Relaxed point defects in Ca2BiSbCs2 (P4mm)

Each is one defect in a periodic cell, named by the atoms that it adds and removes. Nearby atoms may have rearranged, and its site needn't be the most stable one. Unless it was free, the lattice is the bulk crystal's, which may come from another functional.

Cs in place of one Bi atom (Bi7Ca16Cs17Sb8, charge +1, atomic moments summing to 0.2 μB), loosely relaxed in r2SCAN+rVV10:
48
Lattice="0 10.8845 -8.8103 10.8845 0 -8.8103 -10.8845 0 -8.8103" pbc="T T T"
Cs 0.122 5.429 -20.871
Cs 0.807 10.842 -20.905
Cs -5.932 10.877 -20.797
Cs 5.563 10.878 -20.838
Sb -2.694 8.212 -19.381
Sb 2.867 8.163 -19.216
Ca -2.694 5.502 -17.783
Ca 2.745 5.433 -17.659
Ca -5.444 8.202 -17.745
Ca 0.053 8.207 -17.735
Ca -2.7 10.875 -17.693
Ca -0.082 2.731 -17.604
Ca 5.554 8.154 -17.576
Ca -8.313 10.848 -17.538
Ca 2.844 10.879 -17.542
Bi 5.472 5.339 -16.007
Bi -5.413 5.519 -16.022
Bi 0.022 5.53 -15.994
Bi -5.478 10.867 -15.963
Bi 0.041 10.874 -15.982
Cs 2.794 2.837 -14.419
Cs -2.757 3.464 -14.353
Cs 8.147 7.384 -14.355
Cs -7.963 7.962 -14.351
Cs 2.722 8.114 -14.418
Cs -2.697 8.22 -14.401
Cs -2.46 0.009 -13.433
Cs -0.001 10.867 -12.064
Cs 5.386 5.38 -12.04
Cs -5.472 5.466 -11.99
Cs 0.086 5.512 -12.033
Sb -2.703 2.66 -10.571
Sb 8.188 2.751 -10.555
Sb -8.236 2.681 -10.408
Sb 2.857 2.696 -10.449
Sb -2.653 8.18 -10.419
Sb 2.657 8.171 -10.444
Ca 0.054 2.649 -8.953
Ca -5.441 2.652 -8.914
Ca -2.674 5.365 -8.945
Ca 2.747 5.426 -8.875
Ca 8.322 0.074 -8.815
Ca 5.556 2.729 -8.813
Ca 0.009 8.15 -8.715
Bi 0.035 5.313 -7.188
Bi 5.578 0.004 -7.049
Cs -2.679 2.631 -5.634
Cs 2.73 2.761 -5.596

Cs in place of one Ca atom (Bi8Ca15Cs17Sb8, charge -1), relaxed in r2SCAN+rVV10:
48
Lattice="0 10.8845 -8.8103 10.8845 0 -8.8103 -10.8845 0 -8.8103" pbc="T T T"
Bi -0.262 10.882 -24.533
Cs -0.009 5.482 -20.825
Cs -5.477 10.883 -20.803
Cs -0.018 10.883 -20.742
Cs 5.469 10.88 -20.739
Sb 2.724 8.204 -19.257
Sb -2.729 8.164 -19.239
Ca 0.026 2.707 -17.625
Ca -2.719 5.442 -17.624
Ca 2.725 5.493 -17.639
Ca -5.46 8.172 -17.625
Ca 0.001 8.167 -17.622
Ca 5.447 8.167 -17.622
Cs -8.158 10.882 -17.64
Ca -2.683 10.88 -17.595
Ca 8.135 10.88 -17.598
Bi -5.441 5.446 -15.91
Bi 0.004 5.435 -15.911
Bi 5.445 5.436 -15.912
Bi 0.034 10.881 -15.884
Bi 5.416 10.883 -15.887
Cs 2.728 2.668 -14.358
Cs 2.725 8.135 -14.422
Cs -8.164 8.209 -14.355
Cs -2.759 2.745 -14.335
Cs -2.676 8.137 -14.333
Cs 8.125 8.135 -14.335
Cs -0.007 5.39 -12.019
Cs 5.458 5.393 -12.016
Cs -5.423 5.488 -12.016
Cs 0.052 10.877 -11.989
Sb -8.157 3.014 -10.625
Sb 2.723 7.863 -10.624
Sb -2.724 2.715 -10.423
Sb 2.726 2.676 -10.45
Sb 8.176 2.717 -10.424
Sb -2.71 8.163 -10.429
Ca 2.724 -0.001 -8.803
Ca -5.459 2.711 -8.815
Ca 0.006 2.712 -8.81
Ca 5.444 2.714 -8.811
Ca -2.717 5.441 -8.813
Ca 2.726 5.384 -8.829
Ca 0.021 8.171 -8.816
Bi 0.006 5.444 -7.101
Bi -5.172 0 -6.912
Cs 2.724 2.743 -5.612
Cs -2.675 2.744 -5.521

Ca in place of one Sb atom (Bi8Ca17Cs16Sb7, charge +1), relaxed in r2SCAN+rVV10:
48
Lattice="0 10.8845 -8.8103 10.8845 0 -8.8103 -10.8845 0 -8.8103" pbc="T T T"
Cs -0.271 10.607 -20.939
Cs 5.688 10.65 -20.938
Cs -0.016 5.448 -20.764
Cs -5.435 10.865 -20.764
Sb -2.737 8.147 -19.246
Sb 2.72 8.311 -19.228
Ca -0.06 2.714 -17.718
Ca 2.726 5.504 -17.718
Ca -8.17 10.823 -17.719
Ca -2.747 5.438 -17.617
Ca -5.446 8.136 -17.619
Ca -0.009 8.177 -17.627
Ca 5.45 8.179 -17.616
Ca -2.708 10.875 -17.629
Ca 8.147 10.867 -17.598
Ca 2.715 10.858 -17.315
Bi 0.008 0.006 -15.977
Bi 0.006 5.436 -15.998
Bi 5.437 5.438 -15.972
Bi -5.395 5.49 -15.79
Bi -0.06 10.825 -15.793
Bi 5.488 10.83 -15.784
Cs 2.732 2.73 -15.002
Cs 8.12 8.122 -14.363
Cs -2.729 8.162 -14.424
Cs -2.575 2.721 -14.307
Cs 2.726 8.02 -14.305
Cs -8.165 8.309 -14.307
Cs 5.604 5.6 -12.057
Cs -0.242 5.699 -12.133
Cs -5.419 5.469 -11.972
Cs -0.03 10.856 -11.964
Ca 2.627 2.649 -11.165
Sb -8.162 2.722 -10.416
Sb -2.573 2.722 -10.416
Sb 8.009 2.707 -10.402
Sb 2.706 8.007 -10.404
Sb -2.724 8.164 -10.437
Ca -5.381 2.726 -8.907
Ca -2.707 5.453 -8.806
Ca -0.019 8.146 -8.788
Ca -0.031 2.716 -8.5
Ca 5.433 2.719 -8.517
Ca 2.717 5.436 -8.514
Bi -5.449 0.004 -7.188
Bi -0.058 5.489 -6.971
Cs -2.865 2.727 -5.494
Cs 2.72 2.721 -5.423

Ca in place of one Sb atom (Bi8Ca17Cs16Sb7, charge -1, atomic moments summing to 0.5 μB), loosely relaxed in r2SCAN+rVV10:
48
Lattice="0 10.8845 -8.8103 10.8845 0 -8.8103 -10.8845 0 -8.8103" pbc="T T T"
Bi -0.008 10.878 -24.778
Cs -0.226 10.651 -20.908
Cs 5.607 10.715 -20.859
Cs -5.441 10.873 -20.752
Cs -0.011 5.442 -20.745
Sb -2.731 8.153 -19.21
Sb 2.722 8.186 -19.244
Ca -0.052 2.71 -17.691
Ca 2.721 5.481 -17.687
Ca -8.173 10.832 -17.687
Ca -2.761 5.422 -17.603
Ca -5.463 8.123 -17.605
Ca 0.006 8.197 -17.602
Ca 5.428 8.189 -17.596
Bi -0.009 5.44 -15.968
Bi 5.44 5.439 -15.965
Bi -5.442 10.876 -15.968
Bi -5.434 5.453 -15.8
Bi 5.476 10.827 -15.753
Bi -0.032 10.853 -15.767
Cs 2.721 2.723 -14.91
Cs -2.735 8.164 -14.385
Cs -2.641 2.7 -14.319
Cs 2.728 8.079 -14.318
Cs -8.184 8.245 -14.314
Cs 8.145 8.152 -14.34
Cs -0.169 5.618 -12.054
Cs 5.658 5.654 -12.097
Cs -5.438 5.445 -11.932
Cs -0.018 10.866 -11.924
Ca 2.645 2.667 -11.131
Sb -8.168 2.714 -10.429
Sb -2.696 2.723 -10.434
Sb 8.127 2.71 -10.434
Sb 2.707 8.13 -10.433
Sb -2.729 8.158 -10.417
Ca -5.401 2.721 -8.877
Ca -2.686 0.004 -8.795
Ca 8.124 0.001 -8.782
Ca -2.697 5.43 -8.787
Ca -0.002 8.128 -8.78
Ca 2.724 0.006 -8.703
Ca 0.012 2.728 -8.707
Ca 5.438 2.672 -8.691
Ca 2.668 5.437 -8.697
Bi -0.06 5.48 -6.941
Cs -2.807 2.727 -5.502
Cs 2.711 2.714 -5.419

Ca in place of one Sb atom (Bi8Ca17Cs16Sb7, charge -3, atomic moments summing to 0.5 μB), relaxed in r2SCAN+rVV10:
48
Lattice="0 10.8845 -8.8103 10.8845 0 -8.8103 -10.8845 0 -8.8103" pbc="T T T"
Bi -0.012 10.858 -24.78
Cs -0.194 10.717 -20.919
Cs 5.609 10.712 -20.912
Cs -0.003 5.447 -20.721
Sb -2.719 8.163 -19.202
Sb 2.714 8.167 -19.207
Ca 2.728 5.464 -17.654
Ca -8.169 10.864 -17.654
Ca -0.011 2.712 -17.644
Ca -2.77 5.43 -17.592
Ca -5.451 8.108 -17.602
Ca 0.012 8.22 -17.598
Ca 5.425 8.212 -17.6
Bi -0.011 5.464 -15.981
Bi 5.456 5.47 -15.971
Bi -5.429 10.863 -15.982
Bi 5.478 10.846 -15.758
Bi -5.409 5.484 -15.741
Bi -0.034 10.844 -15.739
Cs 2.723 2.722 -14.816
Cs -2.723 8.166 -14.352
Cs 8.162 8.165 -14.354
Cs -2.596 2.723 -14.285
Cs 2.724 8.089 -14.31
Cs -8.164 8.239 -14.309
Cs -0.171 5.619 -12.105
Cs 5.642 5.603 -12.107
Cs -5.44 -0.001 -11.913
Cs -5.421 5.468 -11.901
Cs -0.019 10.86 -11.901
Ca 2.717 2.726 -11.162
Sb -8.162 2.722 -10.414
Sb -2.739 2.72 -10.395
Sb 8.181 2.725 -10.393
Sb -2.721 8.164 -10.384
Sb 2.729 8.162 -10.399
Ca -2.671 0.014 -8.784
Ca 8.125 0.013 -8.785
Ca 2.718 0.123 -8.777
Ca -5.429 2.731 -8.833
Ca 0.075 2.718 -8.756
Ca 5.363 2.726 -8.759
Ca 2.724 5.323 -8.779
Ca -2.68 5.431 -8.785
Ca 0.017 8.118 -8.791
Bi -0.034 5.485 -6.946
Cs -2.845 2.718 -5.476
Cs 2.718 2.727 -5.481

Ca in place of one Sb atom (Bi8Ca17Cs16Sb7, charge -2, atomic moments summing to 0.7 μB), relaxed in r2SCAN+rVV10:
48
Lattice="0 10.8845 -8.8103 10.8845 0 -8.8103 -10.8845 0 -8.8103" pbc="T T T"
Bi -0.013 10.867 -24.793
Cs -0.212 10.684 -20.922
Cs 5.642 10.686 -20.911
Cs -0.007 5.438 -20.726
Cs -5.446 10.881 -20.733
Sb -2.732 8.157 -19.203
Sb 2.716 8.175 -19.233
Ca -0.041 2.713 -17.679
Ca 2.718 5.47 -17.677
Ca -8.171 10.841 -17.679
Ca -2.771 5.42 -17.598
Ca -5.465 8.111 -17.597
Ca 0.009 8.205 -17.603
Ca 5.42 8.201 -17.597
Bi -0.009 5.444 -15.986
Bi 5.446 5.449 -15.969
Bi -5.444 10.871 -15.976
Bi -5.408 5.476 -15.757
Bi 5.478 10.83 -15.755
Bi -0.056 10.83 -15.736
Cs 2.733 2.714 -14.912
Cs 8.151 8.15 -14.354
Cs -2.73 8.155 -14.375
Cs -2.632 2.716 -14.316
Cs 2.714 8.087 -14.32
Cs -8.174 8.228 -14.326
Cs -0.2 5.631 -12.11
Cs 5.635 5.632 -12.089
Cs -5.428 5.454 -11.925
Cs -0.03 10.853 -11.913
Ca 2.66 2.702 -11.069
Sb -8.171 2.713 -10.421
Sb -2.719 2.713 -10.417
Sb 8.137 2.716 -10.42
Sb 2.718 8.135 -10.422
Sb -2.732 8.156 -10.392
Ca -5.419 2.718 -8.859
Ca -2.682 0.01 -8.788
Ca 8.112 0.008 -8.783
Ca -2.683 5.42 -8.789
Ca 0.007 8.106 -8.787
Ca 2.701 0.071 -8.726
Ca 0.062 2.714 -8.723
Ca 5.361 2.706 -8.733
Ca 2.693 5.365 -8.716
Bi -0.063 5.482 -6.928
Cs -2.796 2.719 -5.51
Cs 2.713 2.715 -5.487

Ca in place of one Bi atom (Bi7Ca17Cs16Sb8, charge +1), relaxed in r2SCAN+rVV10:
48
Lattice="0 10.8845 -8.8103 10.8845 0 -8.8103 -10.8845 0 -8.8103" pbc="T T T"
Cs -0.004 5.593 -20.86
Cs -5.289 10.876 -20.858
Cs 0.001 10.88 -20.216
Sb -2.716 8.163 -19.163
Sb 2.715 8.165 -19.145
Ca 0.001 2.705 -17.953
Ca -8.174 10.883 -17.947
Ca 8.179 10.882 -17.95
Ca -2.733 5.413 -17.638
Ca 2.728 5.415 -17.626
Ca -5.466 8.15 -17.638
Ca 5.466 8.156 -17.628
Ca -0.002 8.089 -17.526
Ca -2.791 10.877 -17.528
Bi -0.003 5.25 -15.936
Bi -5.443 5.441 -15.912
Bi 5.445 5.441 -15.906
Bi -5.627 10.879 -15.935
Bi 0 10.882 -15.944
Ca 0.005 0.008 -15.284
Cs -2.749 8.133 -14.407
Cs 2.737 8.145 -14.413
Cs -2.95 2.946 -14.21
Cs 2.931 2.927 -14.242
Cs -7.938 7.937 -14.211
Cs 7.966 7.965 -14.25
Cs 0.004 10.881 -12.148
Cs 5.289 0.002 -12.048
Cs 0.006 5.285 -12.048
Cs 5.447 5.442 -11.987
Cs -5.443 5.44 -11.949
Sb -8.109 2.77 -10.571
Sb 8.115 2.767 -10.577
Sb -2.774 8.109 -10.573
Sb 2.771 8.113 -10.575
Sb 2.718 2.716 -10.351
Sb -2.712 2.711 -10.334
Ca 0 8.176 -9.138
Ca -5.464 2.724 -8.816
Ca 5.469 2.731 -8.828
Ca -2.724 5.464 -8.817
Ca 2.733 5.467 -8.828
Ca 2.792 0.001 -8.717
Ca 0.005 2.791 -8.716
Bi 5.63 0.001 -7.127
Bi 0.004 5.628 -7.125
Cs -2.735 2.736 -5.603
Cs 2.75 2.748 -5.596

Ca in place of one Bi atom (Bi7Ca17Cs16Sb8, charge +3), loosely relaxed in r2SCAN+rVV10:
48
Lattice="0 10.8845 -8.8103 10.8845 0 -8.8103 -10.8845 0 -8.8103" pbc="T T T"
Cs -0.027 5.651 -20.861
Cs -0.043 10.755 -20.889
Sb 2.739 8.217 -19.279
Sb -2.597 8.171 -19.158
Ca 5.449 8.227 -17.816
Ca 0.131 2.828 -17.715
Ca -2.642 5.469 -17.565
Ca 2.838 5.548 -17.584
Ca -5.313 8.199 -17.568
Ca 0.079 8.193 -17.565
Bi 0.116 5.418 -15.88
Bi -5.389 5.451 -15.878
Bi 5.754 5.637 -15.922
Bi 5.743 10.745 -15.893
Ca 8.336 7.87 -15.775
Cs -2.586 2.826 -14.378
Cs 2.836 2.773 -14.352
Cs -8.074 8.189 -14.363
Cs 2.477 8.237 -14.428
Cs -2.65 8.206 -14.287
Cs 5.903 8.231 -13.094
Cs -5.438 0.767 -12.104
Cs 0.2 5.363 -12.051
Cs 5.511 0.058 -12.014
Cs 5.549 4.844 -11.962
Cs -5.451 5.513 -12.041
Sb 2.964 8.224 -10.576
Sb -2.61 2.653 -10.517
Sb 2.835 2.705 -10.363
Sb 8.29 2.759 -10.413
Sb -8.037 2.858 -10.389
Sb -2.587 8.223 -10.351
Ca -2.608 5.343 -9.154
Ca 0.259 8.255 -9.121
Ca -7.985 0.066 -8.959
Ca 8.349 0.093 -8.909
Ca 0.084 2.737 -8.86
Ca 2.851 5.496 -8.87
Ca -2.667 0.014 -8.785
Ca 2.814 0.006 -8.772
Ca 5.563 2.688 -8.692
Ca -5.298 2.806 -8.74
Bi -0.027 5.683 -7.236
Bi -5.418 0.08 -7.07
Bi 0.072 0.081 -7.102
Cs -2.532 2.823 -5.568
Cs 2.63 2.927 -5.571
Cs 0.117 0.182 -3.276

Ca in place of one Bi atom (Bi7Ca17Cs16Sb8, charge -1, atomic moments summing to 0.4 μB), relaxed in r2SCAN+rVV10:
48
Lattice="0 10.8845 -8.8103 10.8845 0 -8.8103 -10.8845 0 -8.8103" pbc="T T T"
Ca -0.025 10.853 -24.108
Cs -0.007 5.525 -20.839
Cs -5.358 10.876 -20.84
Cs 5.35 10.88 -20.843
Cs -0.002 10.883 -20.228
Sb -2.733 8.15 -19.18
Sb 2.715 8.155 -19.174
Ca -0.013 2.638 -17.773
Ca -8.245 10.868 -17.772
Ca 8.226 10.872 -17.782
Ca -2.72 5.401 -17.652
Ca -5.482 8.163 -17.651
Ca 2.703 5.405 -17.645
Ca -0.009 8.114 -17.559
Ca 5.462 8.164 -17.643
Ca -2.769 10.874 -17.559
Ca 2.76 10.88 -17.559
Bi -5.448 5.435 -15.939
Bi -0.007 5.372 -15.928
Bi 5.432 5.43 -15.932
Bi -5.512 10.876 -15.926
Bi -0.005 10.878 -15.922
Bi 5.501 10.875 -15.922
Cs -2.75 8.135 -14.419
Cs 2.72 8.15 -14.421
Cs -2.902 2.899 -14.26
Cs 2.863 2.868 -14.299
Cs -7.983 7.976 -14.256
Cs 7.97 7.972 -14.276
Cs 0 10.871 -12.097
Cs -0.002 5.348 -12.034
Cs -5.45 5.431 -11.98
Cs 5.422 5.418 -11.999
Sb -8.121 2.76 -10.564
Sb 8.105 2.76 -10.573
Sb -2.783 8.097 -10.576
Sb 2.763 8.103 -10.574
Sb -2.727 2.713 -10.365
Sb 2.722 2.72 -10.375
Ca -0.009 8.222 -8.969
Ca -5.476 2.702 -8.833
Ca 5.469 2.704 -8.833
Ca -2.719 5.459 -8.832
Ca 2.707 5.467 -8.834
Ca -0.003 2.757 -8.75
Bi -0.008 5.497 -7.111
Cs -2.731 2.718 -5.609
Cs 2.734 2.736 -5.599

Ca in place of one Bi atom (Bi7Ca17Cs16Sb8, charge -3), loosely relaxed in r2SCAN+rVV10:
48
Lattice="0 10.8845 -8.8103 10.8845 0 -8.8103 -10.8845 0 -8.8103" pbc="T T T"
Cs 0.007 5.529 -20.863
Cs 5.353 10.879 -20.863
Cs 0.001 10.88 -20.317
Sb -2.74 8.142 -19.176
Sb 2.733 8.153 -19.182
Ca -0.006 2.61 -17.679
Ca -2.707 5.39 -17.656
Ca 2.71 5.409 -17.662
Ca -5.491 8.177 -17.653
Ca 5.474 8.174 -17.658
Ca -8.268 10.873 -17.674
Ca -0.003 8.144 -17.594
Ca -2.737 10.877 -17.591
Bi -5.443 5.441 -15.96
Bi 5.444 5.441 -15.959
Bi 0.009 5.436 -15.947
Bi 0.001 10.882 -15.928
Bi 5.447 10.871 -15.942
Ca 0.002 0.001 -15.256
Cs -2.758 8.127 -14.447
Cs 2.724 8.158 -14.448
Cs -2.898 2.903 -14.251
Cs 2.922 2.944 -14.252
Cs 7.96 7.95 -14.253
Cs -7.988 7.981 -14.248
Cs -5.347 0.004 -12.055
Cs -0.007 5.348 -12.054
Cs 0.007 10.874 -12.084
Cs -5.443 5.443 -12.03
Cs 5.447 5.438 -12.007
Sb -8.113 2.762 -10.587
Sb 8.123 2.759 -10.589
Sb -2.763 8.116 -10.585
Sb 2.763 8.121 -10.59
Sb -2.729 2.726 -10.371
Sb 2.743 2.737 -10.365
Ca 8.272 0.008 -8.863
Ca -2.708 5.47 -8.85
Ca 0.011 8.272 -8.861
Ca 2.739 0.002 -8.781
Ca -5.47 2.709 -8.846
Ca 0.006 2.735 -8.783
Ca 5.492 2.703 -8.842
Ca 2.708 5.491 -8.847
Bi -5.445 0.01 -7.13
Bi -0.008 5.444 -7.135
Cs -2.72 2.721 -5.635
Cs 2.754 2.758 -5.638

Ca in place of one Bi atom (Bi7Ca17Cs16Sb8, charge +2, atomic moments summing to 0.2 μB), loosely relaxed in r2SCAN+rVV10:
48
Lattice="0 10.8845 -8.8103 10.8845 0 -8.8103 -10.8845 0 -8.8103" pbc="T T T"
Cs -0.133 10.682 -20.986
Cs -0.056 5.697 -20.893
Sb 2.763 8.206 -19.28
Sb -2.626 8.159 -19.104
Ca 0.152 2.782 -17.758
Ca 5.486 8.247 -17.767
Ca -2.646 5.444 -17.556
Ca 2.851 5.549 -17.596
Ca -5.344 8.199 -17.554
Ca 0.083 8.193 -17.575
Bi -5.398 5.445 -15.879
Bi 0.125 5.407 -15.898
Bi 5.744 5.624 -15.907
Bi 5.63 10.806 -15.902
Ca 8.46 7.801 -15.595
Cs 2.797 2.744 -14.363
Cs -2.57 2.806 -14.384
Cs -8.106 8.207 -14.365
Cs 2.482 8.251 -14.447
Cs -2.653 8.202 -14.307
Cs 5.918 8.259 -13.095
Cs -5.417 0.771 -12.106
Cs 5.564 0.054 -11.992
Cs 5.571 4.857 -11.967
Cs 0.199 5.429 -12.038
Cs -5.434 5.544 -12.04
Sb 2.948 8.216 -10.573
Sb -2.622 2.677 -10.517
Sb 2.843 2.714 -10.42
Sb 8.271 2.721 -10.391
Sb -8.01 2.896 -10.445
Sb -2.565 8.253 -10.337
Ca -2.599 5.375 -9.137
Ca -8.031 0.096 -8.995
Ca 0.261 8.346 -9.021
Ca 0.094 2.716 -8.911
Ca 2.852 5.487 -8.893
Ca -2.673 0.023 -8.789
Ca 2.791 0.014 -8.822
Ca 8.426 0.074 -8.739
Ca 5.547 2.686 -8.71
Ca -5.308 2.819 -8.747
Bi 0.023 5.606 -7.282
Bi -5.434 0.092 -7.082
Bi 0.064 0.077 -7.113
Cs -2.52 2.816 -5.575
Cs 2.647 2.879 -5.591
Cs 0.066 0.146 -3.272

Ca in place of one Bi atom (Bi7Ca17Cs16Sb8, charge +4, atomic moments summing to 0.2 μB), loosely relaxed in r2SCAN+rVV10:
48
Lattice="0 10.8845 -8.8103 10.8845 0 -8.8103 -10.8845 0 -8.8103" pbc="T T T"
Cs -0.026 5.683 -20.879
Cs -0.023 10.777 -20.821
Sb 2.739 8.22 -19.28
Sb -2.602 8.172 -19.173
Ca 0.132 2.926 -17.783
Ca 5.433 8.222 -17.818
Ca -2.649 5.482 -17.564
Ca 2.845 5.556 -17.588
Ca -5.304 8.187 -17.563
Ca 0.079 8.191 -17.573
Bi 0.116 5.421 -15.879
Bi -5.383 5.452 -15.864
Bi 5.741 5.626 -15.921
Bi 5.76 10.734 -15.872
Ca 8.24 7.793 -15.753
Cs -2.622 2.901 -14.362
Cs 2.456 8.238 -14.427
Cs 2.892 2.836 -14.336
Cs -8.007 8.146 -14.341
Cs -2.64 8.217 -14.282
Cs 5.859 8.226 -13.075
Cs -5.391 0.777 -12.125
Cs 0.216 5.328 -12.061
Cs 5.472 0.066 -12.028
Cs -5.451 5.509 -12.035
Cs 5.571 4.842 -11.945
Sb 2.951 8.218 -10.564
Sb -2.597 2.654 -10.514
Sb -8.034 2.848 -10.392
Sb 8.292 2.753 -10.409
Sb 2.838 2.708 -10.35
Sb -2.583 8.231 -10.332
Ca -2.61 5.333 -9.161
Ca 0.252 8.163 -9.172
Ca -7.887 0.063 -9.025
Ca 8.251 0.094 -8.965
Ca -2.667 0.013 -8.789
Ca 2.814 0.005 -8.767
Ca 0.087 2.743 -8.845
Ca 2.861 5.486 -8.85
Ca 5.554 2.698 -8.674
Ca -5.286 2.805 -8.739
Bi -0.038 5.705 -7.21
Bi -5.419 0.076 -7.067
Bi 0.071 0.078 -7.112
Cs -2.534 2.811 -5.563
Cs 2.628 2.911 -5.56
Cs 0.114 0.171 -3.306

Ca in place of one Bi atom (Bi7Ca17Cs16Sb8, charge -2, atomic moments summing to 0.2 μB), relaxed in r2SCAN+rVV10:
48
Lattice="0 10.8845 -8.8103 10.8845 0 -8.8103 -10.8845 0 -8.8103" pbc="T T T"
Ca 0.013 10.831 -24.095
Cs -0.002 5.532 -20.84
Cs -5.346 10.883 -20.843
Cs 5.346 10.873 -20.842
Sb -2.747 8.14 -19.17
Sb 2.727 8.141 -19.157
Ca -0.04 2.648 -17.699
Ca -2.716 5.381 -17.657
Ca -5.506 8.167 -17.657
Ca -8.254 10.833 -17.724
Ca 2.699 5.391 -17.645
Ca -0.009 8.133 -17.579
Ca 5.472 8.168 -17.641
Ca -2.762 10.876 -17.572
Ca 2.74 10.879 -17.578
Bi -5.449 5.435 -15.955
Bi -0.006 5.419 -15.929
Bi 5.431 5.433 -15.932
Bi -5.487 10.879 -15.925
Bi -0.01 10.88 -15.916
Bi 5.453 10.873 -15.923
Cs 2.718 8.15 -14.453
Cs -2.754 8.131 -14.432
Cs 2.826 2.838 -14.297
Cs 8.007 8.021 -14.278
Cs -2.883 2.885 -14.244
Cs -7.975 7.963 -14.234
Cs 0 10.87 -12.089
Cs -0.007 5.334 -12.04
Cs -5.447 5.427 -11.983
Cs 5.428 5.417 -12.001
Cs -0.008 0.001 -11.49
Sb -8.136 2.749 -10.571
Sb 8.107 2.758 -10.616
Sb -2.773 8.114 -10.575
Sb 2.772 8.092 -10.631
Sb 2.735 2.732 -10.364
Sb -2.746 2.728 -10.336
Ca 8.219 0.015 -8.895
Ca 0.025 8.234 -8.916
Ca -5.496 2.7 -8.83
Ca -0.004 2.745 -8.766
Ca 5.489 2.699 -8.836
Ca -2.719 5.475 -8.83
Ca 2.704 5.489 -8.842
Bi -0.012 5.468 -7.116
Cs -2.729 2.715 -5.639
Cs 2.738 2.738 -5.611

One interstitial Cs atom (Bi16Ca32Cs33Sb16, charge +1), relaxed in r2SCAN+rVV10:
97
Lattice="0 0 -17.6205 10.8845 10.8845 -8.8103 10.8845 -10.8845 -8.8103" pbc="T T T"
Cs 16.262 0 -29.611
Cs 21.119 0 -29.587
Sb 13.606 -2.695 -28.095
Sb 13.607 2.694 -28.096
Sb 19.008 -2.719 -28.041
Sb 19.007 2.719 -28.041
Ca 13.606 -5.4 -26.494
Ca 13.606 5.4 -26.495
Ca 10.893 -8.16 -26.397
Ca 10.908 -2.697 -26.427
Ca 16.303 -2.697 -26.427
Ca 13.606 0 -26.424
Ca 10.909 2.698 -26.428
Ca 16.303 2.698 -26.427
Ca 10.894 8.161 -26.398
Ca 19.007 0 -26.347
Bi 10.881 -5.398 -24.719
Bi 16.33 -5.399 -24.719
Bi 10.909 0.001 -24.661
Bi 16.302 0 -24.661
Bi 10.88 5.398 -24.72
Bi 16.331 5.399 -24.719
Cs 8.126 -8.09 -23.189
Cs 13.604 -7.567 -23.216
Cs 8.158 -2.71 -23.151
Cs 13.605 -2.656 -23.157
Cs 19.053 -2.71 -23.151
Cs 8.158 2.711 -23.153
Cs 13.605 2.657 -23.158
Cs 19.053 2.711 -23.152
Cs 13.604 7.566 -23.213
Cs 8.126 8.09 -23.189
Cs 5.435 -5.437 -20.811
Cs 10.818 -5.407 -20.775
Cs 5.44 0 -20.8
Cs 10.866 0 -20.8
Cs 16.347 0.001 -20.799
Cs 5.435 5.437 -20.812
Cs 10.818 5.408 -20.776
Sb 2.721 -2.718 -19.224
Sb 8.146 -2.716 -19.221
Sb 13.606 -2.728 -19.237
Sb 2.721 2.718 -19.222
Sb 8.146 2.716 -19.221
Sb 13.606 2.728 -19.237
Ca 10.884 -8.176 -17.647
Ca 8.154 -5.454 -17.619
Ca 13.606 -5.458 -17.643
Ca 5.433 -2.723 -17.588
Ca 10.884 -2.72 -17.615
Ca 16.328 -2.72 -17.614
Ca 2.722 -0.001 -17.588
Ca 8.15 0 -17.589
Ca 13.606 0 -17.613
Ca 19.062 0 -17.588
Ca 5.434 2.724 -17.588
Ca 10.884 2.721 -17.615
Ca 16.327 2.72 -17.614
Ca 8.153 5.455 -17.619
Ca 13.606 5.458 -17.642
Ca 10.885 8.175 -17.647
Bi 10.891 -5.463 -15.915
Bi 10.877 0 -15.889
Bi 16.335 0 -15.889
Bi 10.89 5.463 -15.915
Bi 0.011 0 -15.829
Bi 5.433 0 -15.831
Cs 8.202 -2.795 -14.379
Cs 13.606 -2.741 -14.361
Cs 13.606 2.741 -14.36
Cs 8.202 2.795 -14.379
Cs 2.719 -0.002 -13.122
Cs 5.51 -5.476 -11.965
Cs 10.893 -5.448 -12.001
Cs 6.101 0 -11.968
Cs 10.951 0 -11.991
Cs 10.893 5.448 -12
Cs 5.51 5.477 -11.966
Sb 2.722 -2.713 -10.503
Sb 2.721 2.713 -10.504
Sb 8.181 -8.168 -10.409
Sb 8.204 -2.72 -10.42
Sb 8.204 2.72 -10.42
Sb 8.181 8.169 -10.41
Ca 8.174 -5.43 -8.807
Ca 5.442 -2.71 -8.836
Ca 2.721 0 -8.828
Ca 5.443 2.709 -8.837
Ca 8.173 5.431 -8.809
Ca 8.204 0.001 -8.727
Bi 5.437 -5.422 -7.105
Bi 0.007 0 -7.095
Bi 5.436 0 -7.096
Bi 5.436 5.422 -7.106
Cs 2.722 -2.72 -5.539
Cs 2.721 2.721 -5.539
Cs 0.003 0.001 -3.18
